Relaxed crystal structures

KLiBe2H6 (C2), relaxed in r2SCAN:
{"group": "C2", "cell": {"a": 6.048, "b": 8.764, "c": 4.175, "beta": 98.86}, "sites": [["K", "2a", 0, 0, 0], ["Li", "2b", 0, 0.3836, 0.5], ["Be", "4c", 0.1313, 0.6638, 0.3029], ["H", "2a", 0, 0.6133, 0], ["H", "2b", 0, 0.753, 0.5], ["H", "4c", 0.1982, 0.2631, 0.7752], ["H", "4c", 0.2198, 0.526, 0.4412]]}

RbLiBe2H6 (C2), relaxed in r2SCAN:
{"group": "C2", "cell": {"a": 6.277, "b": 8.927, "c": 4.317, "beta": 99.67}, "sites": [["Rb", "2a", 0, 0, 0], ["Li", "2b", 0, 0.383, 0.5], ["Be", "4c", 0.1283, 0.6628, 0.3088], ["H", "2a", 0, 0.6329, 0], ["H", "2b", 0, 0.748, 0.5], ["H", "4c", 0.199, 0.2587, 0.7428], ["H", "4c", 0.2039, 0.5217, 0.425]]}
